Relaxed crystal structures

Cs3MoO3F3 (R3), relaxed in r2SCAN:
{"group": "R3", "cell": {"a": 6.744, "c": 16.42}, "sites": [["Mo", "3a", 0, 0, 0.02], ["Cs", "3a", 0, 0, 0.5106], ["Cs", "3a", 0, 0, 0.2648], ["Cs", "3a", 0, 0, 0.7668], ["O", "9b", 0.0861, 0.2662, 0.0664], ["F", "9b", 0.9252, 0.7481, 0.9305]]}

Cs2RbMoO3F3 (R3m), relaxed in r2SCAN:
{"group": "R3m", "cell": {"a": 6.532, "c": 16.264}, "sites": [["Cs", "3a", 0, 0, 0], ["Cs", "3a", 0, 0, 0.5005], ["Rb", "3a", 0, 0, 0.2466], ["Mo", "3a", 0, 0, 0.7589], ["O", "9b", 0.1397, 0.8603, 0.8062], ["F", "9b", 0.1994, 0.8006, 0.3356]]}

Ag6Mo2O7IF3 (P3m1), relaxed in r2SCAN:
{"group": "P3m1", "cell": {"a": 7.643, "c": 5.922}, "sites": [["Ag", "3d", 0.5023, 0.4977, 0], ["Ag", "3d", 0.8455, 0.1545, 0.4382], ["Mo", "1a", 0, 0, 0.9401], ["Mo", "1b", "1/3", "2/3", 0.4968], ["O", "1a", 0, 0, 0.6347], ["O", "3d", 0.4533, 0.5467, 0.3653], ["O", "3d", 0.8761, 0.1239, 0.0537], ["I", "1c", "2/3", "1/3", 0.6894], ["F", "3d", 0.2199, 0.7801, 0.7443]]}

K3MoO4F (R3m), relaxed in r2SCAN:
{"group": "R3m", "cell": {"a": 7.943, "c": 8.973}, "sites": [["Mo", "3a", 0, 0, 0.984], ["O", "3a", 0, 0, 0.1792], ["O", "9b", 0.1206, 0.8794, 0.9141], ["F", "3a", 0, 0, 0.5439], ["K", "9b", 0.1581, 0.8419, 0.355]]}

K6BeMoO4F6 (R3m), relaxed in r2SCAN:
{"group": "R3m", "cell": {"a": 7.732, "c": 17.778}, "sites": [["Mo", "3a", 0, 0, 0.992], ["O", "3a", 0, 0, 0.0907], ["O", "9b", 0.8767, 0.1233, 0.9565], ["Be", "3a", 0, 0, 0.4878], ["F", "3a", 0, 0, 0.574], ["F", "9b", 0.8902, 0.1098, 0.4552], ["F", "3a", 0, 0, 0.2677], ["F", "3a", 0, 0, 0.7682], ["K", "9b", 0.8399, 0.1601, 0.1757], ["K", "9b", 0.8394, 0.1606, 0.6762]]}

Sr3MoON3F (R3m), relaxed in r2SCAN:
{"group": "R3m", "cell": {"a": 7.741, "c": 8.395}, "sites": [["Mo", "3a", 0, 0, 0.984], ["O", "3a", 0, 0, 0.2087], ["N", "9b", 0.1258, 0.8742, 0.8979], ["F", "3a", 0, 0, 0.534], ["Sr", "9b", 0.1614, 0.8386, 0.3414]]}

K6MoO3(SO4)F4 (P3m1), relaxed in r2SCAN:
{"group": "P3m1", "cell": {"a": 7.652, "c": 6.413}, "sites": [["K", "3d", 0.5019, 0.4981, 0], ["K", "3d", 0.84, 0.16, 0.5492], ["S", "1a", 0, 0, 1.0401], ["Mo", "1b", "1/3", "2/3", 0.5084], ["O", "1a", 0, 0, 0.8091], ["O", "3d", 0.454, 0.546, 0.3952], ["O", "3d", 0.8941, 0.1059, 0.1183], ["F", "1c", "2/3", "1/3", 0.7662], ["F", "3d", 0.2191, 0.7809, 0.7356]]}

K6CrMoO7F4 (P3m1), relaxed in r2SCAN:
{"group": "P3m1", "cell": {"a": 7.744, "c": 6.42}, "sites": [["K", "3d", 0.5018, 0.4982, 0], ["K", "3d", 0.8365, 0.1635, 0.5464], ["Cr", "1a", 0, 0, 0.0345], ["Mo", "1b", "1/3", "2/3", 0.5111], ["O", "1a", 0, 0, 0.7795], ["O", "3d", 0.4525, 0.5475, 0.3975], ["O", "3d", 0.8843, 0.1157, 0.1205], ["F", "1c", "2/3", "1/3", 0.7663], ["F", "3d", 0.2201, 0.7799, 0.7385]]}

K6AlMoO4F7 (P3m1), relaxed in r2SCAN:
{"group": "P3m1", "cell": {"a": 7.769, "c": 6.31}, "sites": [["K", "3d", 0.4981, 0.5019, 0], ["K", "3d", 0.8313, 0.1687, 0.5322], ["Mo", "1a", 0, 0, 0.0147], ["Al", "1b", "1/3", "2/3", 0.5529], ["O", "1a", 0, 0, 0.7357], ["F", "3d", 0.4466, 0.5534, 0.3955], ["O", "3d", 0.8761, 0.1239, 0.1094], ["F", "1c", "2/3", "1/3", 0.7617], ["F", "3d", 0.2227, 0.7773, 0.7239]]}

K6BeMoO3F8 (P3m1), relaxed in r2SCAN:
{"group": "P3m1", "cell": {"a": 7.606, "c": 6.38}, "sites": [["K", "3d", 0.5035, 0.4965, 0], ["K", "3d", 0.8412, 0.1588, 0.5443], ["Be", "1a", 0, 0, 0.0352], ["Mo", "1b", "1/3", "2/3", 0.5088], ["F", "1a", 0, 0, 0.7906], ["O", "3d", 0.4546, 0.5454, 0.3946], ["F", "3d", 0.8876, 0.1124, 0.1188], ["F", "1c", "2/3", "1/3", 0.7609], ["F", "3d", 0.2182, 0.7818, 0.7364]]}

K6MoPO6F5 (P3m1), relaxed in r2SCAN:
{"group": "P3m1", "cell": {"a": 7.635, "c": 6.44}, "sites": [["K", "3d", 0.5025, 0.4975, 0], ["K", "3d", 0.8371, 0.1629, 0.5407], ["P", "1a", 0, 0, 0.0636], ["Mo", "1b", "1/3", "2/3", 0.5082], ["F", "1a", 0, 0, 0.8055], ["O", "3d", 0.4541, 0.5459, 0.3953], ["O", "3d", 0.8886, 0.1114, 0.116], ["F", "1c", "2/3", "1/3", 0.7562], ["F", "3d", 0.2173, 0.7827, 0.7333]]}
